Relaxed structures from a DFT study of interstitial H in amorphous In-Ga oxide (In:Ga = 2:1)

They can include metastable forms and reference structures, such as a clean host or a free molecule. Learned potentials proposed many of the starting structures, and made any amorphous part.

A periodic cell (Ga24HIn48O108, charge -1), relaxed in r2SCAN:
181
Lattice="13.2524 0 0 0 13.2524 0 0 0 13.2524" pbc="T T T"
O 4.871 3.376 0.038
O 9.81 6.757 0.044
O 6.657 10.918 0.144
O 13.143 0.92 0.177
O 10.457 2.187 0.548
In 4.08 0.273 0.725
Ga 12.206 2.688 0.666
O 11.942 4.618 0.658
Ga 10.134 5.011 0.728
Ga 0.488 5.264 0.656
O 11.738 11.378 0.713
Ga 3.778 7.534 0.826
O 4.831 9.08 0.787
O 9.435 9.574 0.847
O 1.1 10.159 0.912
O 3.232 11.678 0.958
O 1.695 3.928 1.058
O 7.358 6.866 1.22
O 8.388 12.779 1.27
Ga 12.429 12.927 1.315
O 4.479 5.947 1.414
O 2.723 1.658 1.458
In 3.698 3.907 1.604
In 9.178 7.79 1.883
In 0.722 8.337 1.938
In 9.894 11.315 1.88
O 7.552 2.531 1.95
In 9.327 1.242 2.11
O 0.757 6.278 2.125
Ga 1.766 11.408 2.061
In 6.595 11.447 2.181
O 2.863 8.268 2.314
O 5.378 13.212 2.331
O 12.834 2.445 2.391
O 9.61 5.339 2.442
Ga 5.98 6.525 2.376
O 11.053 13.218 2.537
O 11.302 7.781 2.621
O 0.547 12.741 2.602
In 1.389 1.542 3.097
O 4.63 3.055 3.222
O 8.221 10.687 3.213
In 6.198 1.607 3.431
Ga 4.137 9.168 3.363
O 5.625 7.947 3.479
In 8.241 4.248 3.587
O 6.352 5.205 3.617
O 5.223 10.654 3.561
O 2.609 10.896 3.565
O 10.021 2.679 3.731
O 0.229 9.415 3.704
O 10.914 10.754 3.76
Ga 11.858 2.908 3.909
In 1.085 5.139 3.915
O 8.845 7.637 3.911
Ga 11.688 9.091 3.865
O 8.746 0.306 4.092
In 10.759 6.217 4.079
O 12.243 4.682 4.204
In 4.092 12.335 4.231
O 3.313 5.534 4.277
O 2.739 0.661 4.401
Ga 4.829 4.465 4.446
In 12.056 12.542 4.364
O 1.569 3.181 4.461
O 5.793 0.123 4.841
O 12.482 1.371 4.838
O 7.437 2.728 4.793
In 7.189 8.25 4.885
In 9.017 11.563 4.907
O 0.851 6.884 5.031
Ga 8.998 1.806 5.121
O 9.378 5.118 5.226
O 3.463 8.863 5.158
In 1.565 10.225 5.256
O 11.333 7.956 5.366
O 0.141 11.705 5.739
In 2.979 2.232 5.786
In 2.798 6.952 5.751
O 4.653 3.482 5.948
O 10.703 12.22 6.058
O 8.903 9.808 6.199
O 3.185 11.511 6.175
O 6.963 6.546 6.255
O 6.34 9.434 6.286
Ga 8.646 5.876 6.696
Ga 10.224 8.684 6.734
O 8.099 12.306 6.723
In 6.191 0.153 6.805
O 9.774 1.732 6.771
In 13.092 7.573 6.764
In 4.419 9.906 6.79
In 12.854 1.476 6.871
O 1.381 8.975 6.994
O 4.23 1.039 7.147
O 1.596 1.439 7.327
Ga 7.445 10.585 7.323
O 12.193 3.355 7.423
O 4.026 6.635 7.382
Ga 9.85 13.202 7.437
O 1.416 5.87 7.474
O 9.269 7.395 7.616
O 11.796 9.193 7.617
In 12.438 11.507 7.59
O 5.677 11.552 7.636
Ga 5.823 6.451 7.711
O 11.967 6.161 7.83
In 2.796 12.863 7.756
O 6.876 1.732 7.871
In 5.122 2.954 7.982
Ga 13.208 4.819 7.971
O 11.753 0.25 8.077
O 9.2 4.821 8.13
O 3.192 3.856 8.293
O 6.228 4.734 8.252
In 10.323 3.043 8.402
O 1.155 11.587 8.598
Ga 2.909 5.709 8.665
O 3.928 9.578 8.778
O 9.157 0.003 9.13
O 6.153 7.55 9.131
In 1.797 9.524 9.055
O 7.457 10.145 9.098
O 11.082 11.063 9.133
H 3.309 1.356 9.396
In 1.963 2.613 9.436
In 10.488 6.123 9.361
O 0.607 4.243 9.585
Ga 11.528 9.358 9.597
In 7.594 4.531 9.729
O 2.335 7.544 9.736
In 8.052 8.249 9.699
In 5.406 11.008 9.676
O 3.607 12.334 9.699
In 7.498 1.132 9.776
O 8.762 2.815 9.818
O 10.21 8.141 9.973
O 5.538 2.471 10.144
O 13.24 8.974 10.137
O 4.042 5.718 10.167
O 0.805 1.089 10.311
O 11.044 4.023 10.297
O 8.525 6.25 10.486
In 4.45 7.774 10.466
In 10.555 12.47 10.507
O 6.307 12.767 10.526
In 1.623 12.421 10.653
In 4.496 0.758 10.847
O 12.092 6.342 10.827
O 10.995 1.166 11.041
Ga 12.773 4.541 11.073
O 2.784 3.155 11.322
In 4.601 4.116 11.305
In 1.024 7.421 11.379
O 4.871 9.831 11.362
O 1.752 10.484 11.422
O 12.739 12.263 11.373
Ga 12.71 0.974 11.539
O 6.658 4.492 11.647
In 9.809 2.716 11.735
O 11.047 9.733 11.715
O 7.923 8.887 11.797
O 9.122 11.772 11.839
O 8.067 1.473 11.982
O 2.829 0.385 12.148
O 5.789 7.385 12.116
In 11.211 7.674 12.14
O 13.014 2.948 12.156
O 0.85 5.496 12.154
Ga 9.266 10.034 12.325
In 7.588 6.278 12.435
In 12.971 10.405 12.483
In 7.38 12.742 12.549
O 2.794 7.924 12.566
Ga 6.167 9.206 12.661
O 5.658 0.798 12.78
In 1.82 2.235 12.851
O 8.86 4.241 12.921
In 3.212 10.072 12.857
O 13.055 8.187 13.045
In 6.868 2.78 13.149

A periodic cell (Ga24HIn48O108, charge -1), relaxed in HSE06:
181
Lattice="13.2524 0 0 0 13.2524 0 0 0 13.2524" pbc="T T T"
O 4.899 3.41 0.002
O 9.818 6.762 0.048
O 6.635 10.936 0.148
O 13.126 0.924 0.189
O 10.447 2.209 0.554
In 4.07 0.256 0.717
Ga 12.2 2.695 0.667
O 11.941 4.622 0.674
Ga 10.128 5.01 0.72
Ga 0.488 5.269 0.652
O 11.708 11.411 0.722
O 4.843 9.069 0.771
Ga 3.779 7.546 0.896
O 9.41 9.589 0.869
O 3.208 11.668 0.944
O 1.724 3.949 1.011
O 1.044 10.169 0.975
O 7.358 6.846 1.2
O 8.405 12.789 1.255
Ga 12.423 12.941 1.341
O 2.727 1.666 1.425
O 4.487 5.956 1.444
In 3.716 3.915 1.554
O 7.541 2.511 1.927
In 9.171 7.789 1.868
In 9.887 11.327 1.894
In 0.768 8.336 1.954
In 9.324 1.247 2.109
O 0.776 6.279 2.128
Ga 1.763 11.418 2.075
In 6.59 11.463 2.177
O 5.377 13.221 2.316
O 12.85 2.454 2.386
O 9.599 5.323 2.434
Ga 6.002 6.522 2.385
O 2.888 8.288 2.378
O 11.273 7.778 2.63
O 0.557 12.765 2.599
O 11.053 13.231 2.56
In 1.412 1.563 3.071
O 4.639 3.083 3.177
O 8.216 10.741 3.215
In 6.184 1.622 3.41
Ga 4.163 9.171 3.409
O 5.648 7.954 3.479
O 5.206 10.68 3.549
In 8.239 4.257 3.592
O 6.352 5.207 3.631
O 2.591 10.927 3.592
O 10.025 2.683 3.724
O 0.241 9.355 3.739
O 10.927 10.756 3.755
Ga 11.861 2.912 3.894
In 1.087 5.141 3.929
O 8.815 7.636 3.885
Ga 11.691 9.089 3.859
O 8.756 0.314 4.093
In 10.761 6.215 4.054
O 12.245 4.687 4.179
In 4.08 12.351 4.234
O 3.304 5.546 4.311
O 2.756 0.689 4.37
Ga 4.808 4.462 4.432
In 12.038 12.559 4.384
O 1.58 3.184 4.45
O 5.773 0.151 4.823
O 12.46 1.385 4.848
O 7.446 2.726 4.761
In 7.194 8.237 4.896
In 9.014 11.578 4.911
Ga 9.007 1.813 5.111
O 0.858 6.832 5.102
O 9.389 5.128 5.207
O 3.476 8.87 5.186
In 1.558 10.238 5.269
O 11.33 7.954 5.358
O 0.113 11.687 5.741
In 2.968 2.216 5.794
In 2.801 6.969 5.77
O 4.647 3.453 5.92
O 10.687 12.237 6.051
O 8.908 9.818 6.198
O 3.179 11.532 6.181
O 6.993 6.543 6.263
O 6.346 9.46 6.252
Ga 8.681 5.882 6.682
Ga 10.23 8.698 6.72
O 8.093 12.305 6.714
In 6.188 0.139 6.776
O 9.761 1.753 6.775
In 13.074 7.597 6.768
In 4.438 9.949 6.772
In 12.853 1.511 6.863
O 1.376 8.971 6.992
O 4.229 1.02 7.139
O 1.585 1.415 7.307
Ga 7.449 10.587 7.314
O 12.198 3.377 7.426
O 4.053 6.571 7.358
Ga 9.857 13.224 7.429
O 1.453 5.857 7.549
O 9.308 7.386 7.586
O 11.791 9.215 7.604
In 12.458 11.532 7.607
O 5.686 11.563 7.633
Ga 5.848 6.42 7.7
In 2.802 12.866 7.782
O 6.874 1.693 7.862
In 5.147 2.913 7.95
O 12.001 6.181 7.852
O 11.764 0.265 8.043
Ga 13.222 4.829 8.005
O 9.217 4.835 8.13
O 3.204 3.75 8.263
O 6.225 4.705 8.263
In 10.332 3.061 8.404
Ga 2.982 5.577 8.598
O 1.168 11.581 8.614
O 3.944 9.604 8.731
In 1.813 9.527 9.046
O 6.169 7.532 9.107
O 7.429 10.129 9.082
O 9.169 13.243 9.121
O 11.141 11.077 9.159
In 10.473 6.167 9.336
H 3.256 1.289 9.388
In 1.953 2.576 9.46
O 0.591 4.191 9.6
Ga 11.543 9.355 9.59
In 7.62 4.533 9.715
In 8.038 8.266 9.732
In 5.401 11.005 9.666
O 3.606 12.315 9.719
In 7.504 1.112 9.759
O 8.751 2.803 9.794
O 2.413 7.685 9.873
O 10.186 8.18 9.941
O 5.504 2.429 10.118
O 4.013 5.692 10.134
O 13.246 8.927 10.101
O 11.038 3.964 10.298
O 0.797 1.07 10.352
In 4.485 7.757 10.419
O 8.514 6.263 10.478
In 10.541 12.459 10.515
O 6.313 12.759 10.52
In 1.617 12.408 10.678
In 4.502 0.728 10.85
O 11.993 6.301 10.826
O 10.98 1.133 11.083
Ga 12.748 4.535 11.071
O 2.787 3.157 11.315
In 4.613 4.085 11.255
O 4.86 9.822 11.349
In 1.06 7.479 11.428
O 12.734 12.249 11.399
O 1.718 10.497 11.485
Ga 12.694 0.946 11.566
O 6.661 4.476 11.604
In 9.801 2.706 11.722
O 11.047 9.706 11.739
O 7.915 8.913 11.804
O 9.111 11.757 11.83
O 8.054 1.472 11.965
O 2.836 0.39 12.143
O 0.785 5.55 12.145
O 5.802 7.387 12.067
In 11.229 7.66 12.149
O 13.019 2.954 12.174
Ga 9.275 10.03 12.344
In 7.57 6.249 12.423
In 12.947 10.417 12.535
In 7.381 12.738 12.547
Ga 6.159 9.211 12.646
O 2.712 7.947 12.724
O 5.65 0.784 12.779
In 1.815 2.238 12.831
O 8.862 4.246 12.898
In 3.217 10.057 12.855
O 13.044 8.207 13.049
In 6.864 2.759 13.137

A periodic cell (Ga24HIn48O108, charge -1), relaxed in r2SCAN:
181
Lattice="13.2524 0 0 0 13.2524 0 0 0 13.2524" pbc="T T T"
O 9.807 6.801 0.035
O 4.83 3.401 0.126
O 6.636 10.921 0.137
O 13.128 0.92 0.177
O 10.465 2.117 0.488
Ga 0.562 5.16 0.544
Ga 12.188 2.726 0.623
O 1.71 3.741 0.663
O 11.979 4.654 0.708
Ga 10.184 5.063 0.693
O 11.683 11.439 0.657
In 4.152 0.141 0.829
O 4.836 9.032 0.794
Ga 3.728 7.499 0.882
O 9.431 9.57 0.851
O 1.042 10.159 0.91
O 3.284 11.56 1.129
O 7.36 6.852 1.212
O 8.422 12.774 1.253
Ga 12.366 12.962 1.326
O 2.741 1.519 1.439
O 4.405 5.908 1.466
In 3.535 3.676 1.758
O 7.601 2.59 1.935
In 9.175 7.78 1.896
In 0.672 8.293 1.891
In 9.892 11.311 1.882
O 0.925 6.22 1.972
In 9.326 1.263 2.067
Ga 1.712 11.348 2.104
In 6.554 11.33 2.173
O 12.768 2.422 2.341
Ga 5.934 6.533 2.323
O 2.822 8.309 2.327
O 9.663 5.364 2.421
O 5.461 13.14 2.443
O 11.348 7.764 2.606
O 0.481 12.69 2.597
O 11.005 13.225 2.583
In 1.298 1.5 3.016
O 8.212 10.678 3.194
O 4.77 3.029 3.332
O 5.62 7.975 3.438
Ga 4.098 9.147 3.417
In 6.356 1.571 3.458
O 2.093 3.393 3.529
In 8.262 4.301 3.542
O 6.413 5.298 3.609
O 5.202 10.644 3.642
O 2.565 10.854 3.61
O 10.041 2.645 3.732
O 0.23 9.372 3.684
O 10.921 10.757 3.746
In 1.19 5.207 3.838
Ga 11.862 2.908 3.883
O 8.85 7.678 3.925
Ga 11.682 9.099 3.851
O 8.413 0.437 4.026
In 10.838 6.197 4.066
O 12.342 4.659 4.192
In 4.028 12.319 4.195
O 2.557 0.573 4.37
O 3.418 5.642 4.387
In 12.072 12.557 4.375
Ga 4.927 4.556 4.459
O 12.672 1.406 4.756
O 7.445 2.867 4.813
In 7.147 8.211 4.876
In 8.918 11.624 4.867
O 5.288 0.567 4.97
O 0.857 6.849 5.048
Ga 8.947 1.864 5.113
O 9.422 5.145 5.195
O 3.454 8.829 5.21
O 11.332 7.958 5.346
In 1.535 10.154 5.273
In 3.387 2.162 5.412
O 0.09 11.628 5.759
In 2.78 6.928 5.888
O 10.545 12.454 5.853
O 4.72 3.627 6.007
H 1.599 2.654 6.074
O 8.927 9.882 6.217
O 3.159 11.491 6.157
O 6.937 6.517 6.265
O 6.326 9.404 6.308
O 7.844 12.275 6.548
O 9.741 1.838 6.741
Ga 8.649 5.885 6.655
Ga 10.212 8.71 6.704
In 6.072 0.166 6.806
In 13.242 1.625 6.764
In 13.051 7.558 6.75
In 4.404 9.893 6.815
O 1.386 8.906 7.005
O 4.105 1.166 7.279
Ga 7.418 10.6 7.291
Ga 10.051 0.107 7.382
O 12.259 3.355 7.365
O 1.457 5.859 7.533
O 4.025 6.636 7.517
O 9.267 7.403 7.573
O 11.791 9.154 7.607
O 5.54 11.589 7.669
In 12.617 11.622 7.692
O 11.896 0.351 7.846
O 6.862 1.728 7.817
O 11.976 6.133 7.823
Ga 5.832 6.457 7.752
In 2.859 12.791 7.757
In 5.13 2.988 8.007
Ga 13.24 4.808 7.962
O 1.422 1.015 8.11
O 9.164 4.835 8.096
In 10.369 3.11 8.328
O 6.19 4.766 8.374
O 3.227 3.831 8.492
O 1.241 11.489 8.679
Ga 2.915 5.683 8.777
O 3.895 9.656 8.813
O 9.176 13.187 8.975
In 1.788 9.455 9.07
O 7.419 10.188 9.076
O 11.173 11.094 9.081
O 6.121 7.597 9.15
In 10.449 6.162 9.312
In 1.91 2.559 9.436
Ga 11.536 9.353 9.533
O 0.591 4.19 9.592
In 7.521 1.105 9.706
In 8.017 8.29 9.707
In 5.391 11.054 9.71
O 3.623 12.603 9.722
O 8.793 2.77 9.755
In 7.635 4.49 9.755
O 2.353 7.532 9.774
O 10.176 8.19 9.939
O 5.621 2.42 10.135
O 13.223 8.947 10.145
O 10.999 4.065 10.177
O 3.957 5.702 10.354
O 8.503 6.269 10.464
In 4.447 7.763 10.518
In 10.503 12.429 10.456
O 6.346 12.771 10.575
In 1.67 12.401 10.69
O 1.01 1.175 10.811
O 12.017 6.344 10.809
O 10.97 1.136 10.895
In 4.578 0.809 11.012
Ga 12.688 4.546 11.022
O 3.135 2.627 11.173
O 12.734 12.269 11.305
In 4.623 4.082 11.367
In 1.022 7.437 11.407
O 4.853 9.842 11.379
O 1.75 10.464 11.458
Ga 12.619 0.952 11.577
In 9.83 2.7 11.69
O 6.684 4.458 11.686
O 11.035 9.765 11.692
O 7.916 8.915 11.792
O 9.102 11.764 11.802
O 8.068 1.495 11.965
O 0.826 5.483 12.039
O 12.752 2.963 12.081
O 5.822 7.38 12.107
In 11.189 7.706 12.1
O 2.986 0.092 12.266
Ga 9.265 10.039 12.333
In 7.613 6.27 12.432
In 12.95 10.431 12.47
O 2.771 7.923 12.608
In 7.418 12.765 12.575
In 1.882 1.968 12.738
Ga 6.157 9.193 12.666
O 5.717 0.81 12.915
O 8.955 4.268 12.865
In 3.204 10.062 12.908
O 13.024 8.195 13.035
In 6.846 2.782 13.177

A periodic cell (Ga24HIn48O108, charge -1), relaxed in HSE06:
181
Lattice="13.2524 0 0 0 13.2524 0 0 0 13.2524" pbc="T T T"
O 4.814 3.384 0.05
O 9.844 6.773 0.068
O 13.123 0.892 0.169
O 6.596 10.948 0.199
O 10.462 2.222 0.546
O 1.846 3.928 0.469
Ga 0.556 5.211 0.498
Ga 12.228 2.692 0.613
O 11.989 4.618 0.643
Ga 10.177 5.006 0.703
O 11.672 11.429 0.708
In 4.077 0.177 0.777
O 4.848 9.035 0.796
Ga 3.777 7.504 0.946
O 9.42 9.573 0.915
O 1.021 10.162 0.961
O 3.247 11.578 1.027
O 7.377 6.798 1.239
O 8.424 12.795 1.263
Ga 12.4 12.95 1.345
O 2.696 1.581 1.362
O 4.454 5.918 1.511
In 3.543 3.76 1.682
O 7.591 2.536 1.938
In 9.186 7.754 1.893
In 0.749 8.311 1.921
In 9.872 11.33 1.916
O 0.896 6.255 1.952
In 9.345 1.258 2.098
Ga 1.736 11.388 2.083
In 6.552 11.433 2.23
O 12.83 2.412 2.34
O 9.659 5.315 2.428
Ga 5.981 6.494 2.397
O 2.873 8.326 2.381
O 5.378 13.21 2.381
O 11.325 7.752 2.618
O 0.535 12.748 2.599
O 11.048 13.232 2.588
In 1.412 1.567 3.034
O 4.849 3.115 3.155
O 8.207 10.757 3.242
O 2.084 3.527 3.306
Ga 4.175 9.157 3.429
In 6.257 1.609 3.462
In 8.245 4.259 3.538
O 5.676 7.981 3.458
O 5.164 10.698 3.615
O 2.55 10.996 3.625
O 10.069 2.664 3.725
O 6.419 5.279 3.706
O 0.254 9.35 3.706
In 1.178 5.242 3.831
Ga 11.701 9.094 3.83
O 10.944 10.759 3.752
Ga 11.89 2.926 3.85
O 8.857 7.658 3.922
O 8.67 0.361 4.081
In 10.813 6.19 4.059
O 12.337 4.683 4.166
In 4.019 12.419 4.243
Ga 4.859 4.463 4.446
O 3.422 5.627 4.447
In 12.091 12.568 4.372
O 2.675 0.799 4.478
O 12.626 1.432 4.809
O 7.482 2.775 4.786
O 5.691 0.201 4.881
In 7.188 8.199 4.904
In 9.01 11.622 4.913
Ga 9.023 1.844 5.111
O 0.885 6.84 5.082
O 9.418 5.095 5.172
O 3.482 8.87 5.204
O 11.358 7.965 5.328
In 1.559 10.204 5.258
O 0.128 11.674 5.752
In 2.942 2.313 5.935
H 1.414 3.239 5.9
O 4.704 3.441 5.944
In 2.803 6.973 5.878
O 10.689 12.32 5.995
O 3.179 11.541 6.147
O 8.936 9.875 6.226
O 6.977 6.531 6.307
O 6.378 9.438 6.286
Ga 8.67 5.833 6.628
In 13.057 7.607 6.728
Ga 10.242 8.72 6.675
In 4.47 9.985 6.74
O 8.089 12.334 6.713
In 6.16 0.168 6.807
In 12.895 1.549 6.85
O 9.778 1.778 6.769
O 1.395 8.925 6.968
O 4.167 1.067 7.26
Ga 7.467 10.611 7.327
Ga 9.856 0.002 7.415
O 12.193 3.385 7.423
O 4.051 6.563 7.475
O 9.365 7.336 7.455
O 1.488 5.854 7.573
O 11.799 9.241 7.57
O 5.691 11.591 7.634
In 12.469 11.562 7.614
O 1.519 1.26 7.653
In 2.777 12.785 7.747
O 6.912 1.711 7.843
O 12.019 6.187 7.813
Ga 5.851 6.449 7.758
O 11.769 0.291 8.016
In 5.204 2.937 7.959
Ga 13.235 4.833 7.957
O 9.187 4.826 8.124
O 3.222 3.684 8.337
In 10.321 3.055 8.415
O 6.184 4.746 8.378
O 1.157 11.532 8.636
Ga 2.981 5.527 8.659
O 3.869 9.826 8.691
In 1.799 9.5 9.015
O 7.394 10.169 9.102
O 9.141 13.246 9.104
In 10.377 6.293 9.185
O 6.092 7.586 9.165
O 11.167 11.088 9.162
In 1.832 2.533 9.368
O 0.586 4.192 9.577
Ga 11.531 9.35 9.556
In 5.378 11.042 9.675
O 3.557 12.604 9.694
In 7.466 1.111 9.775
O 8.72 2.787 9.805
In 7.631 4.526 9.771
In 7.944 8.322 9.829
O 10.081 8.282 9.811
O 2.479 7.71 9.858
O 13.222 8.829 10.038
O 5.558 2.372 10.105
O 11.052 3.749 10.298
O 3.88 5.618 10.287
O 0.897 1.062 10.514
O 8.463 6.302 10.474
In 10.46 12.416 10.498
In 4.471 7.673 10.563
O 6.289 12.748 10.574
In 1.633 12.332 10.703
O 11.726 6.191 10.758
In 4.507 0.778 10.982
Ga 12.651 4.498 11.004
O 3.054 2.617 11.077
O 10.937 1.025 11.15
In 4.602 4.016 11.309
In 1.126 7.551 11.417
O 4.868 9.816 11.359
O 12.784 12.196 11.383
O 1.737 10.393 11.467
Ga 12.661 0.881 11.568
In 9.785 2.662 11.734
O 6.646 4.438 11.656
O 11.047 9.637 11.733
O 9.09 11.706 11.848
O 7.905 8.929 11.87
O 8.024 1.467 12.001
O 0.625 5.642 11.989
O 13.002 2.921 12.115
O 5.846 7.367 12.117
In 11.279 7.592 12.142
O 2.864 0.166 12.22
Ga 9.307 9.992 12.389
In 7.603 6.199 12.469
In 12.919 10.411 12.551
In 7.388 12.726 12.587
In 1.83 2.075 12.687
O 2.789 7.901 12.701
Ga 6.16 9.213 12.69
O 5.655 0.777 12.861
O 8.9 4.277 12.877
In 3.235 10.035 12.878
O 13.066 8.217 13.02
In 6.798 2.738 13.195

A periodic cell (Ga24HIn48O108, charge -1), relaxed in r2SCAN:
181
Lattice="13.2524 0 0 0 13.2524 0 0 0 13.2524" pbc="T T T"
O 9.826 6.716 0.01
O 13.122 0.892 0.195
O 6.596 10.938 0.161
O 10.474 2.16 0.538
Ga 0.516 5.204 0.582
In 4.077 0.149 0.742
Ga 12.237 2.656 0.671
O 11.961 4.575 0.676
Ga 10.143 4.977 0.721
O 11.673 11.423 0.69
O 4.838 9.038 0.799
O 9.42 9.554 0.837
O 1.697 3.819 0.859
Ga 3.743 7.517 0.91
O 1.002 10.138 0.926
O 3.202 11.579 1.028
O 7.346 6.817 1.219
O 8.394 12.751 1.237
O 2.756 1.6 1.394
Ga 12.364 12.944 1.361
O 4.448 5.925 1.461
In 3.65 3.856 1.568
In 9.178 7.749 1.84
O 7.507 2.519 1.93
In 0.686 8.273 1.888
In 9.852 11.29 1.877
O 0.856 6.212 2.048
In 9.275 1.231 2.066
Ga 1.691 11.351 2.084
In 6.512 11.396 2.208
O 9.594 5.328 2.421
Ga 5.965 6.516 2.397
O 2.841 8.313 2.36
O 5.336 13.172 2.369
O 12.765 2.315 2.451
O 11.325 7.744 2.573
O 0.497 12.727 2.627
O 11.006 13.21 2.618
In 1.453 1.506 3.01
O 4.67 3.074 3.148
O 8.158 10.637 3.201
In 6.161 1.579 3.418
Ga 4.143 9.15 3.415
O 5.661 7.979 3.474
In 8.186 4.256 3.554
O 5.147 10.682 3.634
O 2.535 10.952 3.609
O 9.904 2.652 3.675
O 6.314 5.227 3.668
O 0.228 9.354 3.67
O 10.884 10.705 3.708
Ga 11.731 2.957 3.849
Ga 11.682 9.064 3.817
In 1.058 5.151 3.927
O 8.861 7.622 3.877
O 8.481 0.307 3.981
O 1.805 3.256 4.048
O 12.199 4.695 4.098
In 10.726 6.227 4.058
O 3.305 5.609 4.315
In 3.962 12.391 4.286
Ga 4.744 4.44 4.421
In 12.03 12.457 4.381
O 2.53 0.695 4.601
O 7.308 2.782 4.782
O 5.624 0.2 4.89
In 7.232 8.269 4.888
In 8.914 11.574 4.866
O 12.055 1.491 5.13
Ga 8.794 1.768 5.056
O 0.822 6.827 5.105
O 9.384 5.068 5.188
O 3.434 8.843 5.186
In 1.534 10.155 5.244
O 11.326 7.964 5.332
H 11.153 1.434 5.572
O 0.093 11.609 5.719
In 2.782 6.94 5.836
In 2.6 2.425 5.926
O 4.437 3.499 5.939
O 10.609 12.179 5.96
O 8.848 9.764 6.156
O 3.153 11.483 6.176
O 7.057 6.563 6.272
O 6.312 9.399 6.307
O 9.776 1.623 6.548
O 0.633 3.524 6.553
Ga 8.719 5.83 6.679
Ga 10.214 8.7 6.688
O 8.017 12.28 6.677
In 6.08 0.154 6.833
In 13.044 7.585 6.779
In 4.403 9.903 6.79
O 1.349 8.977 7.002
O 4.124 1.108 7.284
In 12.703 1.887 7.321
Ga 7.411 10.575 7.32
O 4.122 6.653 7.41
Ga 9.823 13.179 7.37
O 1.487 1.296 7.611
O 1.568 6.138 7.647
O 9.404 7.326 7.579
O 11.774 9.164 7.615
In 12.474 11.498 7.606
O 12.047 5.952 7.68
Ga 5.912 6.478 7.704
O 5.639 11.552 7.654
In 2.735 12.824 7.706
O 6.909 1.744 7.776
Ga 0.264 4.835 7.76
In 5.147 2.962 7.87
O 11.728 0.153 7.995
O 9.241 4.782 8.132
O 6.211 4.741 8.28
O 3.216 3.846 8.39
In 10.443 3.001 8.516
O 1.157 11.544 8.627
Ga 3.049 5.732 8.701
O 3.91 9.688 8.787
In 1.792 9.506 9.055
O 7.447 10.14 9.095
O 11.056 11.037 9.111
O 9.109 13.24 9.058
O 6.167 7.557 9.153
In 1.885 2.58 9.348
In 10.56 6.124 9.259
O 0.447 4.098 9.464
Ga 11.523 9.353 9.597
In 7.469 1.139 9.724
In 7.668 4.533 9.688
In 5.389 11.044 9.692
O 3.558 12.592 9.676
O 8.773 2.784 9.808
In 8.05 8.26 9.76
O 2.436 7.651 9.851
O 5.529 2.374 10.04
O 10.215 8.116 9.961
O 13.238 8.973 10.115
O 3.998 5.72 10.281
O 0.885 1.091 10.44
In 10.52 12.487 10.43
O 10.956 4.11 10.509
O 8.532 6.26 10.489
In 4.495 7.787 10.504
O 6.297 12.765 10.549
O 12.181 6.389 10.694
In 1.615 12.374 10.666
In 4.5 0.787 10.954
O 10.987 1.174 10.987
Ga 12.741 4.532 11.023
O 3.022 2.707 11.117
In 4.645 4.041 11.2
O 12.722 12.255 11.344
In 1.024 7.428 11.38
O 4.863 9.84 11.379
O 1.738 10.458 11.455
Ga 12.676 0.943 11.555
O 6.679 4.429 11.58
O 11.051 9.705 11.705
In 9.777 2.702 11.759
O 7.922 8.937 11.808
O 9.127 11.776 11.808
O 8.036 1.467 11.978
O 13.039 2.914 12.137
O 0.853 5.452 12.067
O 5.836 7.385 12.109
In 11.2 7.618 12.06
O 2.836 0.219 12.208
Ga 9.294 10.048 12.321
In 7.586 6.203 12.435
In 12.93 10.408 12.492
In 7.385 12.732 12.545
In 1.837 2.117 12.734
O 2.722 7.904 12.685
Ga 6.171 9.204 12.682
O 5.651 0.795 12.835
In 3.194 10.025 12.884
O 8.806 4.217 12.979
O 13.019 8.139 13.022
In 6.834 2.775 13.155
O 4.828 3.41 13.212
